Relaxed structures from a DFT study of these cases:
- an α-In2Se3-type monolayer of In2S3 in its polar form; the polar form is taken with its fourfold metal below and sixfold above
- an α-In2Se3-type monolayer of In2S3 at the transition state of uniform polarization reversal; the polar form is taken with its fourfold metal below and sixfold above

They can include metastable forms, forms that only their symmetry keeps from distorting, and reference structures, such as a clean host or a free molecule. Many lattices were held, and may come from another functional.

A free-standing sheet (2 In and 3 S atoms), relaxed in r2SCAN+rVV10:
5
Lattice="3.3512 -1.9348 0 3.3512 1.9348 0 0 0 21" pbc="T T F"
S 0 0 7.327
In 2.235 0 8.472
S 2.234 0 10.855
In 4.468 0 12.485
S 3.351 -1.935 13.686

A free-standing sheet (2 In and 3 S atoms), relaxed in r2SCAN+rVV10:
5
Lattice="3.3512 -1.9348 0 3.3512 1.9348 0 0 0 21" pbc="T T F"
S 5.362 0 7.542
In 0.894 0 8.728
S 3.128 0 10.5
In 5.362 0 12.272
S 0.894 0 13.458

A free-standing sheet (2 In and 3 S atoms), relaxed in r2SCAN+rVV10:
5
Lattice="3.3512 -1.9348 0 3.3512 1.9348 0 0 0 21" pbc="T T F"
S 5.442 -0.02 7.5
In 0.967 -0.055 8.685
S 2.832 0.171 10.5
In 5.446 -0.036 12.315
S 0.951 -0.059 13.5

A free-standing sheet (2 In and 3 S atoms), relaxed in r2SCAN+rVV10 while held at one point of the path of reversal:
5
Lattice="3.3512 -1.9348 0 3.3512 1.9348 0 0 0 21" pbc="T T F"
S 5.443 -0.02 7.504
In 0.967 -0.055 8.69
S 2.831 0.171 10.505
In 5.446 -0.037 12.32
S 0.952 -0.059 13.505

A free-standing sheet (2 In and 3 S atoms), relaxed in r2SCAN+rVV10 while held at one point of the path of reversal:
5
Lattice="3.3512 -1.9348 0 3.3512 1.9348 0 0 0 21" pbc="T T F"
S 5.337 -0.097 7.504
In 0.854 -0.074 8.686
S 3.39 0.212 10.507
In 5.265 -0.04 12.32
S 0.793 -0.001 13.507

A free-standing sheet (2 In and 3 S atoms), relaxed in r2SCAN+rVV10:
5
Lattice="3.3512 -1.9348 0 3.3512 1.9348 0 0 0 21" pbc="T T F"
S 4.915 0.774 7.32
In 3.798 -1.161 8.521
S 2.681 0.774 10.151
In 2.681 0.774 12.534
S 4.915 0.774 13.68

A free-standing sheet (2 In and 3 S atoms), relaxed in PBEsol with the lattice free:
5
Lattice="3.3435 -1.9304 0 3.3435 1.9304 0 0 0 21" pbc="T T F"
S 0 0 7.332
In 2.229 0 8.486
S 2.229 0 10.872
In 4.458 0 12.476
S 0 0 13.683

A free-standing sheet (2 In and 3 S atoms), relaxed in PBEsol:
5
Lattice="3.3435 -1.9304 0 3.3435 1.9304 0 0 0 21" pbc="T T F"
S 0 0 7.33
In 2.229 0 8.484
S 2.229 0 10.871
In 4.458 0 12.474
S 3.343 -1.93 13.682

A free-standing sheet (2 In and 3 S atoms), relaxed in PBEsol:
5
Lattice="3.3435 -1.9304 0 3.3435 1.9304 0 0 0 21" pbc="T T F"
S 5.35 0 7.552
In 0.892 0 8.743
S 3.121 0 10.5
In 5.35 0 12.257
S 0.892 0 13.448

A free-standing sheet (2 In and 3 S atoms), relaxed in PBEsol:
5
Lattice="3.3435 -1.9304 0 3.3435 1.9304 0 0 0 21" pbc="T T F"
S 5.425 -0.029 7.51
In 0.959 -0.063 8.701
S 2.828 0.169 10.5
In 5.438 -0.026 12.299
S 0.954 -0.051 13.49

A free-standing sheet (2 In and 3 S atoms), relaxed in PBEsol while held at one point of the path of reversal:
5
Lattice="3.3435 -1.9304 0 3.3435 1.9304 0 0 0 21" pbc="T T F"
S 5.424 -0.03 7.515
In 0.958 -0.065 8.706
S 2.828 0.17 10.504
In 5.439 -0.025 12.303
S 0.955 -0.05 13.494

A free-standing sheet (2 In and 3 S atoms), relaxed in PBEsol while held at one point of the path of reversal:
5
Lattice="3.3435 -1.9304 0 3.3435 1.9304 0 0 0 21" pbc="T T F"
S 5.329 -0.089 7.516
In 0.858 -0.064 8.703
S 3.379 0.208 10.505
In 5.251 -0.048 12.304
S 0.787 -0.007 13.496

A free-standing sheet (2 In and 3 S atoms), relaxed in PBEsol:
5
Lattice="3.3435 -1.9304 0 3.3435 1.9304 0 0 0 21" pbc="T T F"
S 4.904 0.772 7.324
In 3.789 -1.158 8.532
S 2.675 0.772 10.136
In 2.675 0.772 12.522
S 4.904 0.772 13.676

A free-standing sheet (2 In and 3 S atoms), relaxed in LDA:
5
Lattice="3.3128 -1.9126 0 3.3128 1.9126 0 0 0 21" pbc="T T F"
S 0.001 0 7.348
In 2.209 0 8.497
S 2.208 0 10.869
In 4.417 0 12.459
S 3.312 -1.912 13.665

A free-standing sheet (2 In and 3 S atoms), relaxed in LDA:
5
Lattice="3.3128 -1.9126 0 3.3128 1.9126 0 0 0 21" pbc="T T F"
S 5.3 0 7.569
In 0.883 0 8.758
S 3.092 0 10.5
In 5.3 0 12.242
S 0.883 0 13.431

A free-standing sheet (2 In and 3 S atoms), relaxed in LDA:
5
Lattice="3.3128 -1.9126 0 3.3128 1.9126 0 0 0 21" pbc="T T F"
S 5.368 -0.032 7.533
In 0.944 -0.063 8.721
S 2.818 0.158 10.5
In 5.385 -0.021 12.279
S 0.944 -0.043 13.467

A free-standing sheet (2 In and 3 S atoms), relaxed in LDA while held at one point of the path of reversal:
5
Lattice="3.3128 -1.9126 0 3.3128 1.9126 0 0 0 21" pbc="T T F"
S 5.367 -0.035 7.538
In 0.943 -0.068 8.726
S 2.82 0.162 10.504
In 5.385 -0.019 12.284
S 0.945 -0.041 13.471

A free-standing sheet (2 In and 3 S atoms), relaxed in LDA while held at one point of the path of reversal:
5
Lattice="3.3128 -1.9126 0 3.3128 1.9126 0 0 0 21" pbc="T T F"
S 5.284 -0.077 7.539
In 0.855 -0.055 8.725
S 3.331 0.192 10.503
In 5.206 -0.048 12.284
S 0.783 -0.012 13.472

A free-standing sheet (2 In and 3 S atoms), relaxed in LDA:
5
Lattice="3.3128 -1.9126 0 3.3128 1.9126 0 0 0 21" pbc="T T F"
S 4.859 0.765 7.341
In 3.754 -1.148 8.546
S 2.65 0.765 10.138
In 2.65 0.765 12.509
S 4.859 0.765 13.659
